Relaxed structures: Fm-3m SrO(100) on Pbca HfO2(001)

4 cells of SrO(100) on 1 of HfO2(001), with [001] along [100]; the film is strained by −2.2% and −3.2% in the plane and +1.7% along its normal. The learned potential PET-MAD placed the film on the substrate, for up to three pairs of terminations. DFT then relaxed up to 6 Å on each side of the interface, with the rest of the substrate held and the rest of the film rigid, and the same atoms of each slab alone.

The interface (28 Hf, 84 O and 28 Sr atoms), relaxed in r2SCAN+rVV10:
140
Lattice="5.037 0 0 0 9.9676 0 0 0 50.4" pbc="T T F"
O 2.62 4.955 7.507
O 4.933 9.943 7.509
O 0.306 2.807 7.771
O 2.214 7.791 7.77
Hf 3.788 3.776 8.534
Hf 3.769 8.76 8.536
Hf 0.967 1.214 8.709
Hf 1.555 6.196 8.709
O 2.897 2.089 9.117
O 4.663 7.073 9.116
O 0.092 4.8 9.833
O 2.43 9.782 9.835
O 2.598 4.78 10.012
O 4.961 9.766 10.013
O 0.425 2.192 10.471
O 2.095 7.175 10.47
Hf 3.688 1.139 10.985
Hf 3.872 6.123 10.983
Hf 1.298 3.841 11.368
Hf 1.223 8.825 11.368
O 3.108 2.874 11.864
O 4.449 7.86 11.863
O 2.475 0.21 12.414
O 0.046 5.194 12.413
O 4.986 0.265 12.584
O 2.572 5.249 12.583
O 0.662 2.902 13.164
O 1.856 7.885 13.164
Hf 3.807 3.836 13.626
Hf 3.749 8.819 13.626
Hf 1.288 1.148 13.992
Hf 1.23 6.132 13.992
O 3.181 2.082 14.454
O 4.375 7.066 14.454
O 2.506 4.749 15.051
O 0.012 9.733 15.051
O 5.025 4.749 15.173
O 2.531 9.733 15.173
O 0.662 2.082 15.771
O 1.856 7.066 15.771
Hf 3.807 1.148 16.233
Hf 3.749 6.132 16.233
Hf 1.288 3.836 16.599
Hf 1.23 8.819 16.599
O 3.181 2.902 17.061
O 4.375 7.885 17.061
O 2.506 0.234 17.658
O 0.012 5.218 17.658
O 5.025 0.234 17.78
O 2.531 5.218 17.78
O 0.662 2.902 18.377
O 1.856 7.885 18.377
Hf 3.807 3.836 18.84
Hf 3.749 8.819 18.84
Hf 1.288 1.148 19.205
Hf 1.23 6.132 19.205
O 3.181 2.082 19.667
O 4.375 7.066 19.667
O 2.472 4.727 20.253
O 0.047 9.711 20.253
O 5.004 4.759 20.41
O 2.552 9.743 20.41
O 0.623 2.103 20.997
O 1.895 7.087 20.997
Hf 3.82 1.115 21.47
Hf 3.736 6.099 21.47
Hf 1.236 3.862 21.825
Hf 1.283 8.846 21.826
O 3.064 2.844 22.248
O 4.491 7.829 22.247
O 0.053 0.239 22.873
O 2.466 5.223 22.873
O 2.558 0.145 22.967
O 4.999 5.128 22.967
O 0.603 2.921 23.841
O 1.915 7.905 23.84
Hf 3.636 3.709 23.997
Hf 3.919 8.692 23.997
Hf 1.28 1.168 24.506
Hf 1.238 6.151 24.505
O 3.148 1.964 24.808
O 4.408 6.948 24.809
O 2.538 4.74 25.27
O 5.017 9.724 25.27
O 1.334 1.351 26.636
O 1.183 6.334 26.636
Sr 3.826 1.213 27.045
Sr 3.728 6.196 27.045
Sr 1.415 3.734 27.165
Sr 1.101 8.716 27.164
O 4.038 3.692 27.438
O 3.515 8.676 27.437
O 3.784 1.231 29.826
O 1.332 3.741 29.811
Sr 3.836 3.725 29.809
O 3.77 6.215 29.826
O 1.184 8.725 29.81
Sr 3.718 8.708 29.808
Sr 1.267 1.244 29.863
Sr 1.25 6.228 29.864
O 1.259 1.239 32.426
Sr 3.777 1.239 32.426
Sr 1.259 3.731 32.426
O 3.777 3.731 32.426
O 1.259 6.223 32.426
Sr 3.777 6.223 32.426
Sr 1.259 8.715 32.426
O 3.777 8.715 32.426
Sr 1.259 1.239 35.044
O 3.777 1.239 35.044
O 1.259 3.731 35.044
Sr 3.777 3.731 35.044
Sr 1.259 6.223 35.044
O 3.777 6.223 35.044
O 1.259 8.715 35.044
Sr 3.777 8.715 35.044
O 1.259 1.239 37.66
Sr 3.777 1.239 37.66
Sr 1.259 3.731 37.66
O 3.777 3.731 37.66
O 1.259 6.223 37.66
Sr 3.777 6.223 37.66
Sr 1.259 8.715 37.66
O 3.777 8.715 37.66
Sr 1.259 1.238 40.277
O 3.776 1.238 40.27
O 1.258 3.73 40.27
Sr 3.777 3.73 40.277
Sr 1.259 6.222 40.277
O 3.776 6.222 40.27
O 1.258 8.714 40.27
Sr 3.777 8.714 40.277
O 1.257 1.233 42.789
O 3.776 3.725 42.789
O 1.257 6.217 42.789
O 3.776 8.709 42.789
Sr 3.776 1.236 42.876
Sr 1.258 3.728 42.876
Sr 3.776 6.22 42.876
Sr 1.258 8.712 42.876

The strained slab of Fm-3m SrO(100) alone (28 O and 28 Sr atoms), relaxed in r2SCAN+rVV10:
56
Lattice="5.037 0 0 0 9.9676 0 0 0 28.8" pbc="T T F"
Sr 3.777 1.232 6.59
Sr 1.258 3.724 6.591
Sr 3.777 6.216 6.59
Sr 1.258 8.708 6.59
O 1.259 1.232 6.657
O 3.777 3.724 6.657
O 1.259 6.215 6.657
O 3.777 8.707 6.657
Sr 1.259 1.233 9.179
O 3.777 1.233 9.151
O 1.259 3.725 9.151
Sr 3.777 3.725 9.179
Sr 1.259 6.217 9.179
O 3.777 6.217 9.151
O 1.259 8.709 9.151
Sr 3.777 8.709 9.178
O 1.259 1.234 11.784
Sr 3.777 1.234 11.784
Sr 1.259 3.726 11.784
O 3.777 3.726 11.784
O 1.259 6.218 11.784
Sr 3.777 6.218 11.784
Sr 1.259 8.71 11.784
O 3.777 8.71 11.784
Sr 1.259 1.234 14.401
O 3.777 1.234 14.401
O 1.259 3.726 14.401
Sr 3.777 3.726 14.401
Sr 1.259 6.218 14.401
O 3.777 6.218 14.401
O 1.259 8.71 14.401
Sr 3.777 8.71 14.401
O 1.259 1.234 17.018
Sr 3.777 1.234 17.018
Sr 1.259 3.726 17.018
O 3.777 3.726 17.018
O 1.259 6.218 17.018
Sr 3.777 6.218 17.018
Sr 1.259 8.71 17.018
O 3.777 8.71 17.018
Sr 1.259 1.233 19.634
O 3.776 1.233 19.627
O 1.258 3.725 19.627
Sr 3.777 3.725 19.634
Sr 1.259 6.217 19.634
O 3.776 6.217 19.627
O 1.258 8.709 19.627
Sr 3.777 8.709 19.634
O 1.258 1.228 22.146
O 3.776 3.72 22.146
O 1.258 6.212 22.146
O 3.776 8.704 22.146
Sr 3.777 1.231 22.233
Sr 1.258 3.723 22.233
Sr 3.777 6.214 22.233
Sr 1.258 8.706 22.233
